Relaxed surfaces of PbTi2O6 (Pbcn)

Miller indices refer to the conventional cell with roughly a = 14.3 Å, b = 5.7 Å, c = 5.1 Å. A slab's termination, or an adsorbate's site, needn't be the most stable one. Unless it was free, the lattice is the bulk crystal's, which may come from another functional.

A (311) slab with NH3 added as an adsorbate (3 H, 1 N, 72 O, 12 Pb and 24 Ti atoms), relaxed in r2SCAN with the first 34 atoms held:
112
Lattice="7.6031 0 0 2.5184 18.0946 0 0 0 23.2948" pbc="T T F"
O 5.38 0.802 6.023
O 1.083 6.878 6.244
O 2.448 9.24 6.465
O 4.376 12.783 6.55
O 9.231 12.216 6.643
O 4.656 18.015 6.631
O 6.318 3.391 6.657
O 5.896 6.08 6.709
O 5.315 15.228 6.748
O 3.538 3.176 7.035
O 6.906 8.856 7.077
Pb 7.002 1.409 7.213
Ti 5.088 4.482 7.244
Ti 2.544 7.508 7.189
Pb 8.433 10.375 7.199
O 6.548 11.614 7.231
Pb 3.781 1.037 7.33
O 2.603 14.901 7.297
Ti 4.014 16.436 7.28
O 3.177 5.594 7.373
Ti 7.296 6.948 7.414
Ti 5.802 13.62 7.436
O 9.824 17.316 7.375
Pb 5.115 10.143 7.633
Ti 2.907 13.001 7.6
Ti 2.087 4.182 7.924
Ti 8.623 15.848 7.941
O 1.124 2.382 7.999
O 4.302 8.235 8.004
O 7.564 14.301 8.099
O 7.16 17.095 8.148
O 8.076 5.131 8.307
O 3.451 11.19 8.456
O 1.439 7.719 8.585
O 5.604 1.608 8.854
O 4.797 13.594 8.954
O 5.326 4.518 9.09
O 4.359 16.485 9.097
O 2.958 0.97 9.394
O 6.657 6.897 9.354
O 8.572 10.45 9.362
O 2.035 12.949 9.486
O 2.593 3.799 9.623
O 5.876 9.931 9.699
O 9.003 15.728 9.71
Ti 1.56 2.037 9.983
Ti 7.135 5.062 9.98
O 0.234 0.709 10.132
Pb 5.024 7.973 10.091
Ti 2.624 11.067 10.144
Pb 6.309 17.096 10.072
Ti 8.225 13.873 10.21
O 3.538 6.429 10.287
O 7.434 3.2 10.355
O 6.901 12.523 10.442
O 3.2 9.296 10.505
Ti 6.094 1.807 10.586
Ti 4.122 4.65 10.643
O 6.513 15.026 10.648
Pb 1.719 7.739 10.695
Pb 2.986 16.766 10.735
Ti 7.215 10.636 10.81
Ti 5.18 13.702 10.786
O 0.865 5.792 11.098
O 7.882 18.092 11.117
O 4.144 11.934 11.166
O 4.699 2.785 11.306
O 5.771 5.282 11.428
O 7.694 8.83 11.442
O 3.785 14.77 11.381
O 9.018 11.21 11.702
O 4.902 17.358 11.696
O 1.953 2.143 11.831
O 8.743 14.105 11.941
O 5.299 8.013 12.209
O 3.3 4.552 12.34
O 6.265 10.601 12.486
O 9.706 16.709 12.619
O 6.795 1.445 12.69
O 2.436 7.501 12.792
O 5.596 13.353 12.797
Ti 4.653 11.548 12.862
Ti 8.276 17.998 13.009
Ti 3.839 2.739 13.186
Pb 1.629 5.59 13.159
Ti 0.948 2.143 13.334
Ti 7.044 8.782 13.38
O 3.557 10.141 13.423
Pb 2.952 14.681 13.419
O 6.992 16.483 13.402
O 4.125 0.835 13.499
Ti 1.647 11.247 13.544
Ti 5.228 17.386 13.501
O 7.797 4.118 13.555
Pb 5.906 5.359 13.583
Ti 4.193 8.226 13.603
Pb 7.336 14.313 13.558
O 7.437 6.874 13.72
O 3.194 12.558 13.755
O 1.436 0.54 14.075
O 8.443 9.653 14.088
O 8.019 12.343 14.134
O 2.372 2.974 14.239
O 5.121 3.513 14.155
O 4.529 15.855 14.193
O 4.293 6.495 14.331
O 5.655 8.857 14.549
O 8.963 14.917 14.767
N 8.987 17.781 15.072
H 9.98 18.02 15.083
H 8.908 16.773 15.258
H 5.984 0.212 15.789

A (311) slab (72 O, 12 Pb and 24 Ti atoms), relaxed in r2SCAN with the first 34 atoms held:
108
Lattice="7.6031 0 0 2.5184 18.0946 0 0 0 23.2948" pbc="T T F"
O 5.38 0.802 6.023
O 1.083 6.878 6.244
O 2.448 9.24 6.465
O 4.376 12.783 6.55
O 9.231 12.216 6.643
O 4.656 18.015 6.631
O 6.318 3.391 6.657
O 5.896 6.08 6.709
O 5.315 15.228 6.748
O 3.538 3.176 7.035
O 6.906 8.856 7.077
Pb 7.002 1.409 7.213
Ti 5.088 4.482 7.244
Ti 2.544 7.508 7.189
Pb 8.433 10.375 7.199
O 6.548 11.614 7.231
Pb 3.781 1.037 7.33
O 2.603 14.901 7.297
Ti 4.014 16.436 7.28
O 3.177 5.594 7.373
Ti 7.296 6.948 7.414
Ti 5.802 13.62 7.436
O 9.824 17.316 7.375
Pb 5.115 10.143 7.633
Ti 2.907 13.001 7.6
Ti 2.087 4.182 7.924
Ti 8.623 15.848 7.941
O 1.124 2.382 7.999
O 4.302 8.235 8.004
O 7.564 14.301 8.099
O 7.16 17.095 8.148
O 8.076 5.131 8.307
O 3.451 11.19 8.456
O 1.439 7.719 8.585
O 5.603 1.615 8.849
O 4.804 13.597 8.958
O 5.325 4.516 9.091
O 4.341 16.471 9.098
O 2.957 0.957 9.393
O 6.65 6.899 9.355
O 8.574 10.452 9.361
O 2.04 12.952 9.489
O 2.594 3.791 9.623
O 5.878 9.933 9.698
O 9.004 15.736 9.714
Ti 1.567 2.034 9.995
Ti 7.128 5.088 9.978
Pb 6.267 17.064 10.039
O 0.228 0.704 10.14
Pb 5.019 7.984 10.095
Ti 2.621 11.075 10.144
Ti 8.228 13.875 10.223
O 3.541 6.429 10.287
O 7.441 3.205 10.351
O 6.904 12.523 10.442
O 3.201 9.299 10.505
Ti 6.117 1.853 10.571
Ti 4.121 4.653 10.649
Pb 1.722 7.743 10.698
O 6.513 15.024 10.652
Ti 7.217 10.639 10.814
Ti 5.174 13.695 10.799
Pb 2.991 16.759 10.754
O 0.863 5.794 11.095
O 7.858 18.086 11.078
O 4.148 11.936 11.17
O 4.702 2.776 11.305
O 5.77 5.276 11.432
O 7.695 8.83 11.438
O 3.784 14.771 11.4
O 9.02 11.213 11.702
O 4.918 17.352 11.695
O 1.938 2.13 11.835
O 8.741 14.113 11.944
O 5.302 8.009 12.208
O 3.288 4.536 12.336
O 6.269 10.596 12.487
O 9.702 16.726 12.645
O 6.779 1.426 12.692
O 2.439 7.493 12.789
O 5.617 13.347 12.793
Ti 4.655 11.544 12.87
Ti 8.239 17.974 12.851
Ti 3.835 2.726 13.193
Pb 1.626 5.585 13.161
Ti 0.939 2.108 13.358
Ti 7.048 8.78 13.38
O 3.565 10.135 13.419
O 7.037 16.505 13.416
O 4.137 0.826 13.497
Ti 1.652 11.247 13.548
Pb 2.961 14.692 13.463
Ti 5.244 17.387 13.513
O 7.795 4.114 13.56
Pb 5.913 5.352 13.595
Ti 4.197 8.218 13.605
Pb 7.342 14.318 13.579
O 7.439 6.873 13.717
O 3.204 12.553 13.757
O 1.424 0.5 14.046
O 5.113 3.51 14.15
O 8.449 9.649 14.084
O 8.026 12.337 14.137
O 2.363 2.945 14.243
O 4.604 15.809 14.163
O 4.293 6.486 14.326
O 5.658 8.85 14.549
O 8.964 14.926 14.769
